Relaxed structures: P63/mmc Ti(0001) on P-3m1 BaMg2P2(10-11)

15 cells of Ti(0001) on 3 of BaMg2P2(10-11), with [11-20] along [2-1-1-3]; the film is strained by +4.0% and −4.8% in the plane and −0.3% along its normal. The learned potential PET-MAD placed the film on the substrate, for up to three pairs of terminations. DFT then relaxed up to 6 Å on each side of the interface, with the rest of the substrate held and the rest of the film rigid, and the same atoms of each slab alone.

The interface (Ba21Mg42P42Ti75), relaxed in r2SCAN+rVV10:
180
Lattice="2.175 8.4632 0 -13.0501 0 0 0 0 46.08" pbc="T T F"
Mg -8.7 3.185 6.789
Mg -4.349 3.185 6.789
Mg 0.001 3.185 6.789
P -10.873 4.409 7.183
P -6.523 4.409 7.183
P -2.173 4.409 7.183
Ba -8.697 6.896 7.291
Ba -4.348 6.896 7.291
Ba 0.003 6.896 7.291
P -8.7 0.82 7.632
P -4.35 0.82 7.632
P 0 0.82 7.632
Mg -10.874 1.991 8.456
Mg -6.524 1.991 8.456
Mg -2.174 1.991 8.456
Mg -10.875 4.851 9.77
Mg -6.525 4.851 9.77
Mg -2.175 4.851 9.77
P -8.701 6.1 10.524
P -4.351 6.1 10.524
P -0.001 6.1 10.524
Ba -8.7 0.071 10.775
Ba -4.35 0.071 10.775
Ba 0 0.071 10.775
P -10.876 2.526 10.989
P -6.526 2.526 10.989
P -2.176 2.526 10.989
Mg -8.7 3.758 11.733
Mg -4.35 3.758 11.733
Mg 0 3.758 11.733
Mg -8.7 6.539 13.155
Mg -4.35 6.539 13.155
Mg 0 6.539 13.155
P -10.875 7.778 13.942
P -6.525 7.778 13.942
P -2.175 7.778 13.942
Ba -10.875 1.756 14.131
Ba -6.525 1.756 14.131
Ba -2.175 1.756 14.131
P -8.7 4.196 14.32
P -4.35 4.196 14.32
P 0 4.196 14.32
Mg -10.875 5.435 15.106
Mg -6.525 5.435 15.106
Mg -2.175 5.435 15.106
Mg -10.875 8.216 16.529
Mg -6.525 8.216 16.529
Mg -2.175 8.216 16.529
P -10.875 0.991 17.315
P -6.525 0.991 17.315
P -2.175 0.991 17.315
Ba -8.7 3.432 17.504
Ba -4.35 3.432 17.504
Ba 0 3.432 17.504
P -10.875 5.873 17.693
P -6.525 5.873 17.693
P -2.175 5.873 17.693
Mg -8.7 7.112 18.48
Mg -4.35 7.112 18.48
Mg 0 7.112 18.48
Mg -10.875 1.43 19.902
Mg -6.525 1.43 19.902
Mg -2.175 1.43 19.902
P -8.7 2.668 20.689
P -4.35 2.668 20.689
P 0 2.668 20.689
Ba -10.875 5.109 20.878
Ba -6.525 5.109 20.878
Ba -2.175 5.109 20.878
P -8.7 7.55 21.067
P -4.35 7.55 21.067
P 0 7.55 21.067
Mg -8.7 0.326 21.853
Mg -4.35 0.326 21.853
Mg 0 0.326 21.853
Mg -8.7 3.107 23.276
Mg -4.35 3.107 23.276
Mg 0 3.107 23.276
P -10.891 4.361 23.988
P -6.511 4.33 24.119
P -2.176 4.322 24.247
Ba -8.692 6.758 24.246
Ba -4.351 6.761 24.271
Ba -0.011 6.795 24.309
P -8.685 0.73 24.373
P -0.023 0.75 24.387
P -4.34 0.766 24.427
Mg -10.873 1.952 25.029
Mg -6.538 1.942 25.169
Mg -2.16 1.936 25.299
Mg -10.867 4.777 26.515
Mg -6.587 4.713 26.727
Mg -2.143 4.782 26.882
Ba -2.332 8.086 27.44
P -10.904 2.396 27.49
P -8.75 5.884 27.474
Ba -10.654 8.39 27.464
Ba -6.68 8.396 27.503
Mg -4.386 2.994 27.69
P -6.659 2.205 27.752
P 0.223 5.978 27.963
P -2.179 2.054 28.14
Mg 0.017 3.416 28.113
P -4.401 5.536 28.066
Mg -8.779 3.451 28.183
Ti -10.809 5.398 29.888
Ti -11.108 2.368 30.022
Ti -5.981 3.808 30.002
Ti -3.035 4.181 29.992
Ti -8.067 5.88 29.951
Ti -6.552 1.01 30.104
Ti 0.326 7.658 30.134
Ti -5.242 6.62 30.281
Ti -2.475 7.141 30.322
Ti -3.731 1.399 30.353
Ti -0.885 2.047 30.401
Ti -0.45 4.967 30.416
Ti -9.338 0.219 30.506
Ti -9.954 8.176 30.575
Ti -8.55 3.085 30.801
Ti -4.386 3.105 32.396
Ti -11.823 3.996 32.397
Ti -6.502 5.196 32.402
Ti -3.603 5.717 32.368
Ti -11.291 6.777 32.441
Ti -5.09 0.143 32.527
Ti -2.182 0.659 32.481
Ti -1.703 3.55 32.489
Ti -9.27 4.847 32.534
Ti -0.939 6.518 32.527
Ti -8.315 7.382 32.539
Ti -5.565 8.104 32.545
Ti -12.595 1.362 32.648
Ti -9.922 1.774 32.649
Ti -6.937 2.344 32.59
Ti -9.355 0.318 34.819
Ti -6.6 0.883 34.819
Ti -3.845 1.447 34.819
Ti -1.09 2.011 34.819
Ti -11.385 2.575 34.819
Ti -8.63 3.139 34.819
Ti -5.875 3.704 34.819
Ti -3.12 4.268 34.819
Ti -0.365 4.832 34.819
Ti -10.66 5.396 34.819
Ti -7.905 5.96 34.819
Ti -5.15 6.525 34.819
Ti -2.395 7.089 34.819
Ti 0.36 7.653 34.819
Ti -9.935 8.217 34.819
Ti -5.026 0.138 37.166
Ti -2.271 0.702 37.166
Ti -12.566 1.266 37.166
Ti -9.811 1.831 37.166
Ti -7.056 2.395 37.166
Ti -4.301 2.959 37.166
Ti -1.546 3.523 37.166
Ti -11.841 4.087 37.166
Ti -9.086 4.652 37.166
Ti -6.331 5.216 37.166
Ti -3.576 5.78 37.166
Ti -0.821 6.344 37.166
Ti -11.116 6.908 37.166
Ti -8.361 7.473 37.166
Ti -5.606 8.037 37.166
Ti -9.358 0.27 39.336
Ti -6.603 0.834 39.336
Ti -3.848 1.398 39.336
Ti -1.093 1.963 39.336
Ti -11.388 2.527 39.336
Ti -8.633 3.091 39.336
Ti -5.878 3.655 39.336
Ti -3.123 4.22 39.336
Ti -0.368 4.784 39.336
Ti -10.663 5.348 39.336
Ti -7.908 5.912 39.336
Ti -5.153 6.476 39.336
Ti -2.398 7.04 39.336
Ti 0.357 7.605 39.336
Ti -9.938 8.169 39.336

The strained slab of P63/mmc Ti(0001) alone (Ti75), relaxed in r2SCAN+rVV10:
75
Lattice="2.175 8.4632 0 -13.0501 0 0 0 0 22.4" pbc="T T F"
Ti -9.439 0.273 6.692
Ti -6.684 0.84 6.697
Ti -3.929 1.401 6.7
Ti -1.176 1.964 6.69
Ti -11.469 2.533 6.699
Ti -8.714 3.093 6.698
Ti -5.962 3.662 6.694
Ti -3.203 4.222 6.695
Ti -0.45 4.786 6.698
Ti -10.745 5.353 6.695
Ti -7.988 5.914 6.696
Ti -5.233 6.482 6.703
Ti -2.48 7.043 6.692
Ti 0.277 7.608 6.697
Ti -10.018 8.174 6.7
Ti -5.143 0.111 8.852
Ti -2.385 0.68 8.854
Ti -12.686 1.248 8.853
Ti -9.928 1.805 8.853
Ti -7.171 2.373 8.854
Ti -4.42 2.939 8.852
Ti -1.663 3.495 8.852
Ti -11.956 4.068 8.855
Ti -9.204 4.63 8.852
Ti -6.448 5.193 8.855
Ti -3.688 5.755 8.853
Ti -0.939 6.322 8.852
Ti -11.232 6.885 8.854
Ti -8.475 7.45 8.852
Ti -5.724 8.02 8.855
Ti -9.439 0.299 11.202
Ti -6.684 0.863 11.202
Ti -3.929 1.427 11.202
Ti -1.174 1.991 11.202
Ti -11.469 2.555 11.202
Ti -8.714 3.12 11.202
Ti -5.959 3.684 11.202
Ti -3.204 4.248 11.202
Ti -0.449 4.812 11.202
Ti -10.744 5.377 11.202
Ti -7.989 5.941 11.202
Ti -5.234 6.505 11.202
Ti -2.479 7.069 11.202
Ti 0.276 7.633 11.202
Ti -10.019 8.197 11.202
Ti -5.11 0.118 13.55
Ti -2.355 0.682 13.55
Ti -12.65 1.247 13.55
Ti -9.895 1.811 13.55
Ti -7.14 2.375 13.55
Ti -4.385 2.939 13.55
Ti -1.63 3.503 13.55
Ti -11.925 4.068 13.55
Ti -9.17 4.632 13.55
Ti -6.415 5.196 13.55
Ti -3.66 5.76 13.55
Ti -0.905 6.324 13.55
Ti -11.2 6.889 13.55
Ti -8.445 7.453 13.55
Ti -5.69 8.017 13.55
Ti -9.442 0.25 15.72
Ti -6.687 0.815 15.72
Ti -3.932 1.379 15.72
Ti -1.177 1.943 15.72
Ti -11.472 2.507 15.72
Ti -8.717 3.071 15.72
Ti -5.962 3.636 15.72
Ti -3.207 4.2 15.72
Ti -0.452 4.764 15.72
Ti -10.747 5.328 15.72
Ti -7.992 5.892 15.72
Ti -5.237 6.457 15.72
Ti -2.482 7.021 15.72
Ti 0.273 7.585 15.72
Ti -10.022 8.149 15.72
